Relaxed structures from a DFT study of a neutral Sn atom on Si's site in H-covered Si(001)-2×1, strained by +3.0% in its plane

They can include metastable forms and reference structures, such as a clean host or a free molecule. Learned potentials proposed many of the starting structures, and made any amorphous part.

A slab (H48Si223Sn), relaxed in r2SCAN+rVV10 with the first 64 atoms held:
272
Lattice="15.836 0 0 0 15.836 0 0 0 32.5" pbc="T T F"
H 1.154 1.98 6
H 2.805 1.98 6
H 5.113 1.98 6
H 6.764 1.98 6
H 9.072 1.98 6
H 10.723 1.98 6
H 13.031 1.98 6
H 14.682 1.98 6
H 1.154 5.939 6
H 2.805 5.939 6
H 5.113 5.939 6
H 6.764 5.939 6
H 9.072 5.939 6
H 10.723 5.939 6
H 13.031 5.939 6
H 14.682 5.939 6
H 1.154 9.898 6
H 2.805 9.898 6
H 5.113 9.898 6
H 6.764 9.898 6
H 9.072 9.898 6
H 10.723 9.898 6
H 13.031 9.898 6
H 14.682 9.898 6
H 1.154 13.857 6
H 2.805 13.857 6
H 5.113 13.857 6
H 6.764 13.857 6
H 9.072 13.857 6
H 10.723 13.857 6
H 13.031 13.857 6
H 14.682 13.857 6
Si 0 1.98 6.942
Si 3.959 1.98 6.942
Si 7.918 1.98 6.942
Si 11.877 1.98 6.942
Si 0 5.939 6.942
Si 3.959 5.939 6.942
Si 7.918 5.939 6.942
Si 11.877 5.939 6.942
Si 0 9.898 6.942
Si 3.959 9.898 6.942
Si 7.918 9.898 6.942
Si 11.877 9.898 6.942
Si 0 13.857 6.942
Si 3.959 13.857 6.942
Si 7.918 13.857 6.942
Si 11.877 13.857 6.942
Si 0 0 8.273
Si 3.959 0 8.273
Si 7.918 0 8.273
Si 11.877 0 8.273
Si 0 3.959 8.273
Si 3.959 3.959 8.273
Si 7.918 3.959 8.273
Si 11.877 3.959 8.273
Si 0 7.918 8.273
Si 3.959 7.918 8.273
Si 7.918 7.918 8.273
Si 11.877 7.918 8.273
Si 0 11.877 8.273
Si 3.959 11.877 8.273
Si 7.918 11.877 8.273
Si 11.877 11.877 8.273
Si 5.939 -0.001 9.605
Si 9.897 -0.001 9.599
Si 1.979 3.958 9.597
Si 5.938 3.959 9.606
Si 9.898 3.959 9.599
Si 13.857 3.958 9.604
Si 1.979 7.919 9.597
Si 5.938 7.919 9.606
Si 9.898 7.919 9.599
Si 13.857 7.919 9.604
Si 1.977 11.881 9.594
Si 5.939 11.878 9.605
Si 9.897 11.878 9.599
Si 13.858 11.88 9.602
Si 1.978 15.832 9.594
Si 13.858 15.833 9.602
Si 1.974 1.973 10.916
Si 5.938 1.979 10.937
Si 9.898 1.978 10.925
Si 13.862 1.974 10.929
Si 1.978 5.939 10.922
Si 5.937 5.939 10.937
Si 9.899 5.939 10.925
Si 13.859 5.938 10.935
Si 1.974 9.904 10.916
Si 5.938 9.899 10.937
Si 9.898 9.899 10.925
Si 13.862 9.903 10.929
Si 1.979 13.856 10.925
Si 5.939 13.856 10.939
Si 9.897 13.857 10.926
Si 13.857 13.856 10.937
Si 3.942 1.968 12.246
Si 11.879 1.969 12.246
Si 3.942 9.909 12.246
Si 11.879 9.908 12.247
Si 0.008 1.976 12.258
Si 7.925 1.98 12.263
Si 0.008 5.939 12.261
Si 3.949 5.939 12.257
Si 7.925 5.939 12.259
Si 11.873 5.939 12.257
Si 0.008 9.9 12.258
Si 7.925 9.897 12.263
Si 0.008 13.856 12.261
Si 3.951 13.857 12.261
Si 7.925 13.856 12.263
Si 11.87 13.857 12.261
Si 0.011 -0.001 13.591
Si 3.947 -0.001 13.59
Si 7.928 0 13.593
Si 11.869 -0.001 13.59
Si 3.932 3.943 13.568
Si 11.883 3.944 13.569
Si 0.011 3.956 13.588
Si 7.928 3.962 13.591
Si 0.012 7.921 13.588
Si 3.932 7.935 13.568
Si 7.928 7.915 13.591
Si 11.882 7.934 13.569
Si 0.011 11.878 13.591
Si 3.947 11.878 13.591
Si 7.928 11.876 13.593
Si 11.869 11.878 13.59
Si 1.98 -0.001 14.946
Si 5.937 0 14.898
Si 9.899 0 14.945
Si 13.858 -0.001 14.897
Si 5.913 3.94 14.867
Si 9.923 3.942 14.916
Si 1.978 3.957 14.944
Si 13.86 3.956 14.895
Si 1.978 7.921 14.944
Si 5.913 7.938 14.867
Si 9.923 7.936 14.916
Si 13.86 7.921 14.895
Si 1.979 11.878 14.946
Si 5.937 11.877 14.899
Si 9.899 11.877 14.945
Si 13.858 11.878 14.898
Si 5.794 5.939 16.119
Si 5.935 1.979 16.221
Si 13.858 1.978 16.217
Si 10.038 5.939 16.195
Si 13.88 5.938 16.215
Si 5.935 9.898 16.221
Si 13.858 9.899 16.217
Si 5.939 13.857 16.22
Si 13.858 13.857 16.219
Si 1.979 1.979 16.286
Si 9.9 1.979 16.287
Si 1.961 5.939 16.287
Si 1.979 9.899 16.286
Si 9.9 9.898 16.287
Si 1.98 13.857 16.287
Si 9.899 13.857 16.286
Si 7.88 1.937 17.586
Si 3.994 1.976 17.585
Si 11.916 1.976 17.581
Si 15.8 1.978 17.582
Si 3.957 5.939 17.584
Sn 7.878 5.939 17.586
Si 11.958 5.938 17.581
Si 15.801 5.939 17.585
Si 3.994 9.901 17.585
Si 7.881 9.941 17.587
Si 11.916 9.901 17.581
Si 15.8 9.899 17.582
Si 3.997 13.857 17.585
Si 7.882 13.857 17.585
Si 11.915 13.856 17.582
Si 15.8 13.857 17.583
Si 11.928 -0.001 18.913
Si 15.786 0 18.914
Si 4.011 3.954 18.916
Si 11.928 3.954 18.911
Si 15.786 3.957 18.914
Si 4.011 7.923 18.916
Si 11.928 7.923 18.911
Si 15.787 7.921 18.914
Si 4.01 11.879 18.917
Si 7.868 11.898 18.921
Si 11.928 11.879 18.913
Si 15.786 11.878 18.914
Si 4.009 15.834 18.917
Si 7.867 15.815 18.92
Si 7.864 3.815 19.014
Si 7.864 8.063 19.014
Si 1.979 -0.001 20.132
Si 1.981 3.955 20.133
Si 1.981 7.922 20.133
Si 1.979 11.878 20.133
Si 9.901 11.88 20.136
Si 9.901 15.833 20.136
Si 9.915 3.933 20.162
Si 9.915 7.944 20.162
Si 13.856 0 20.351
Si 5.92 3.93 20.39
Si 13.855 3.956 20.351
Si 5.919 7.947 20.391
Si 13.855 7.921 20.351
Si 5.936 11.881 20.361
Si 13.856 11.877 20.351
Si 5.936 15.832 20.361
Si 1.982 1.976 21.421
Si 9.919 1.962 21.445
Si 1.98 5.938 21.414
Si 9.893 5.939 21.415
Si 1.982 9.901 21.422
Si 9.92 9.915 21.446
Si 1.976 13.857 21.419
Si 9.901 13.857 21.423
Si 13.857 1.977 21.729
Si 5.941 5.938 21.732
Si 13.855 5.939 21.721
Si 13.857 9.901 21.729
Si 5.934 13.857 21.738
Si 13.853 13.857 21.723
Si 5.924 1.961 21.76
Si 5.924 9.916 21.76
Si 0.133 1.978 22.909
Si 3.814 1.967 22.933
Si 8.056 1.972 22.922
Si 11.758 1.967 22.937
Si 0.132 5.938 22.904
Si 3.823 5.938 22.911
Si 8.054 5.938 22.914
Si 11.743 5.938 22.905
Si 0.133 9.899 22.909
Si 3.814 9.91 22.933
Si 8.056 9.904 22.922
Si 11.758 9.909 22.937
Si 0.126 13.856 22.907
Si 3.816 13.856 22.92
Si 8.055 13.856 22.917
Si 11.746 13.856 22.915
Si 0.765 3.96 24.084
Si 3.183 3.96 24.091
Si 8.692 3.957 24.09
Si 11.111 3.959 24.088
Si 0.764 7.917 24.084
Si 3.183 7.917 24.091
Si 8.692 7.919 24.09
Si 11.112 7.917 24.089
Si 0.753 11.88 24.09
Si 3.169 11.885 24.104
Si 8.695 11.881 24.101
Si 11.116 11.886 24.109
Si 0.753 15.832 24.09
Si 3.169 15.827 24.104
Si 8.695 15.831 24.101
Si 11.116 15.826 24.108
H 0.264 3.962 25.491
H 3.674 3.967 25.502
H 8.199 3.962 25.5
H 11.603 3.974 25.499
H 0.264 7.914 25.492
H 3.673 7.909 25.502
H 8.2 7.913 25.5
H 11.604 7.902 25.5
H 0.245 11.879 25.495
H 3.66 11.89 25.515
H 8.197 11.886 25.509
H 11.606 11.907 25.52
H 0.245 15.832 25.495
H 3.659 15.822 25.515
H 8.198 15.824 25.509
H 11.606 15.805 25.519

A slab (H48Si223Sn), relaxed in r2SCAN+rVV10 with the first 64 atoms held:
272
Lattice="15.836 0 0 0 15.836 0 0 0 32.5" pbc="T T F"
H 1.154 1.98 6
H 2.805 1.98 6
H 5.113 1.98 6
H 6.764 1.98 6
H 9.072 1.98 6
H 10.723 1.98 6
H 13.031 1.98 6
H 14.682 1.98 6
H 1.154 5.939 6
H 2.805 5.939 6
H 5.113 5.939 6
H 6.764 5.939 6
H 9.072 5.939 6
H 10.723 5.939 6
H 13.031 5.939 6
H 14.682 5.939 6
H 1.154 9.898 6
H 2.805 9.898 6
H 5.113 9.898 6
H 6.764 9.898 6
H 9.072 9.898 6
H 10.723 9.898 6
H 13.031 9.898 6
H 14.682 9.898 6
H 1.154 13.857 6
H 2.805 13.857 6
H 5.113 13.857 6
H 6.764 13.857 6
H 9.072 13.857 6
H 10.723 13.857 6
H 13.031 13.857 6
H 14.682 13.857 6
Si 0 1.98 6.942
Si 3.959 1.98 6.942
Si 7.918 1.98 6.942
Si 11.877 1.98 6.942
Si 0 5.939 6.942
Si 3.959 5.939 6.942
Si 7.918 5.939 6.942
Si 11.877 5.939 6.942
Si 0 9.898 6.942
Si 3.959 9.898 6.942
Si 7.918 9.898 6.942
Si 11.877 9.898 6.942
Si 0 13.857 6.942
Si 3.959 13.857 6.942
Si 7.918 13.857 6.942
Si 11.877 13.857 6.942
Si 0 0 8.273
Si 3.959 0 8.273
Si 7.918 0 8.273
Si 11.877 0 8.273
Si 0 3.959 8.273
Si 3.959 3.959 8.273
Si 7.918 3.959 8.273
Si 11.877 3.959 8.273
Si 0 7.918 8.273
Si 3.959 7.918 8.273
Si 7.918 7.918 8.273
Si 11.877 7.918 8.273
Si 0 11.877 8.273
Si 3.959 11.877 8.273
Si 7.918 11.877 8.273
Si 11.877 11.877 8.273
Si 1.979 0 9.6
Si 5.937 0 9.606
Si 9.899 0 9.6
Si 13.857 0 9.607
Si 5.93 3.946 9.595
Si 9.906 3.946 9.588
Si 1.98 3.959 9.601
Si 13.856 3.959 9.607
Si 1.98 7.918 9.601
Si 5.941 7.918 9.608
Si 9.895 7.918 9.601
Si 13.856 7.918 9.608
Si 1.98 11.877 9.601
Si 5.929 11.89 9.595
Si 9.907 11.89 9.588
Si 13.856 11.877 9.607
Si 1.979 1.979 10.928
Si 5.937 1.976 10.942
Si 9.899 1.976 10.93
Si 13.857 1.979 10.94
Si 1.979 5.938 10.929
Si 5.922 5.917 10.917
Si 9.914 5.917 10.905
Si 13.856 5.938 10.942
Si 1.979 9.898 10.929
Si 5.922 9.919 10.916
Si 9.914 9.919 10.904
Si 13.857 9.898 10.941
Si 1.979 13.857 10.928
Si 5.937 13.86 10.942
Si 9.899 13.86 10.93
Si 13.857 13.857 10.94
Si 7.925 5.8 12.177
Si 7.925 10.035 12.178
Si 0.007 1.979 12.265
Si 3.95 1.978 12.265
Si 7.925 1.958 12.268
Si 11.871 1.978 12.265
Si 0.007 5.938 12.267
Si 3.95 5.935 12.269
Si 11.871 5.935 12.269
Si 0.007 9.897 12.267
Si 3.95 9.901 12.268
Si 11.871 9.901 12.269
Si 0.007 13.857 12.265
Si 3.95 13.858 12.265
Si 7.925 13.878 12.268
Si 11.872 13.859 12.265
Si 0.01 0 13.596
Si 3.948 0 13.598
Si 7.928 0 13.602
Si 11.868 0 13.598
Si 7.928 3.917 13.599
Si 0.01 3.958 13.597
Si 3.945 3.956 13.598
Si 11.871 3.956 13.598
Si 0.01 7.918 13.599
Si 3.904 7.918 13.6
Sn 7.931 7.917 13.609
Si 11.908 7.918 13.602
Si 0.01 11.878 13.597
Si 3.945 11.88 13.597
Si 7.929 11.918 13.599
Si 11.87 11.881 13.597
Si 5.936 0 14.907
Si 13.858 0 14.905
Si 5.934 3.958 14.905
Si 13.859 3.958 14.907
Si 13.878 7.918 14.91
Si 5.934 11.877 14.904
Si 13.859 11.878 14.906
Si 1.978 0 14.952
Si 9.9 0 14.954
Si 1.977 3.958 14.953
Si 9.903 3.958 14.952
Si 1.957 7.918 14.957
Si 5.794 7.918 15.004
Si 1.977 11.878 14.952
Si 9.903 11.878 14.953
Si 10.043 7.918 15.057
Si 5.935 1.98 16.228
Si 13.858 1.978 16.226
Si 13.86 5.935 16.23
Si 13.86 9.901 16.229
Si 5.936 13.856 16.227
Si 13.858 13.857 16.226
Si 1.978 1.978 16.294
Si 9.901 1.98 16.295
Si 1.976 5.935 16.297
Si 5.912 5.919 16.258
Si 9.926 5.918 16.328
Si 1.976 9.901 16.297
Si 5.912 9.917 16.258
Si 9.926 9.918 16.328
Si 1.978 13.857 16.293
Si 9.901 13.856 16.295
Si 3.992 1.978 17.593
Si 7.881 1.98 17.588
Si 11.918 1.978 17.593
Si 15.799 1.978 17.592
Si 3.979 5.921 17.616
Si 7.882 5.941 17.591
Si 11.933 5.92 17.617
Si 15.799 5.935 17.595
Si 3.979 9.915 17.615
Si 7.882 9.895 17.591
Si 11.933 9.915 17.617
Si 15.799 9.902 17.595
Si 3.992 13.857 17.592
Si 7.881 13.856 17.588
Si 11.918 13.858 17.593
Si 15.799 13.858 17.591
Si 4.007 0 18.922
Si 7.868 0 18.918
Si 11.93 0 18.923
Si 15.786 0 18.922
Si 3.997 3.946 18.938
Si 11.94 3.946 18.939
Si 7.868 3.959 18.919
Si 15.785 3.955 18.926
Si 4.005 7.918 18.924
Si 7.868 7.918 18.922
Si 11.933 7.918 18.926
Si 15.786 7.918 18.921
Si 3.997 11.889 18.938
Si 7.868 11.877 18.919
Si 11.94 11.89 18.939
Si 15.785 11.881 18.925
Si 1.977 0 20.142
Si 9.898 0 20.136
Si 9.899 3.957 20.138
Si 1.977 7.918 20.142
Si 9.9 7.918 20.137
Si 9.899 11.879 20.138
Si 1.972 3.951 20.152
Si 1.972 11.885 20.152
Si 5.938 0 20.356
Si 13.859 0 20.363
Si 5.938 3.957 20.359
Si 13.865 3.951 20.373
Si 5.937 7.918 20.357
Si 13.86 7.918 20.363
Si 5.938 11.879 20.358
Si 13.865 11.885 20.373
Si 1.974 1.973 21.435
Si 9.897 1.978 21.423
Si 1.977 5.937 21.426
Si 9.899 5.938 21.421
Si 1.977 9.899 21.427
Si 9.899 9.898 21.421
Si 1.974 13.863 21.434
Si 9.897 13.858 21.423
Si 5.939 1.978 21.732
Si 13.861 1.974 21.744
Si 5.938 5.938 21.729
Si 13.859 5.937 21.737
Si 5.938 9.898 21.729
Si 13.859 9.899 21.737
Si 5.939 13.858 21.732
Si 13.861 13.862 21.744
Si 0.134 1.973 22.932
Si 3.827 1.978 22.918
Si 8.051 1.978 22.915
Si 11.743 1.978 22.917
Si 0.134 5.938 22.922
Si 3.826 5.938 22.914
Si 8.051 5.938 22.911
Si 11.744 5.938 22.914
Si 0.134 9.898 22.922
Si 3.826 9.898 22.914
Si 8.051 9.898 22.911
Si 11.744 9.898 22.914
Si 0.134 13.863 22.932
Si 3.827 13.858 22.917
Si 8.051 13.858 22.915
Si 11.743 13.858 22.917
Si 0.777 0 24.112
Si 3.196 0 24.099
Si 8.686 0 24.093
Si 11.104 0 24.094
Si 0.773 3.959 24.097
Si 3.192 3.959 24.091
Si 8.687 3.959 24.088
Si 11.106 3.959 24.09
Si 0.773 7.918 24.096
Si 3.192 7.918 24.091
Si 8.687 7.918 24.087
Si 11.106 7.918 24.089
Si 0.773 11.877 24.097
Si 3.192 11.877 24.092
Si 8.687 11.877 24.088
Si 11.106 11.877 24.09
H 0.288 0 25.523
H 3.7 0 25.505
H 8.189 0 25.501
H 11.6 0 25.503
H 0.283 3.962 25.508
H 3.69 3.96 25.5
H 8.191 3.96 25.497
H 11.6 3.96 25.499
H 0.281 7.918 25.506
H 3.69 7.918 25.499
H 8.191 7.918 25.496
H 11.6 7.918 25.498
H 0.283 11.874 25.508
H 3.69 11.876 25.5
H 8.191 11.876 25.497
H 11.6 11.877 25.499
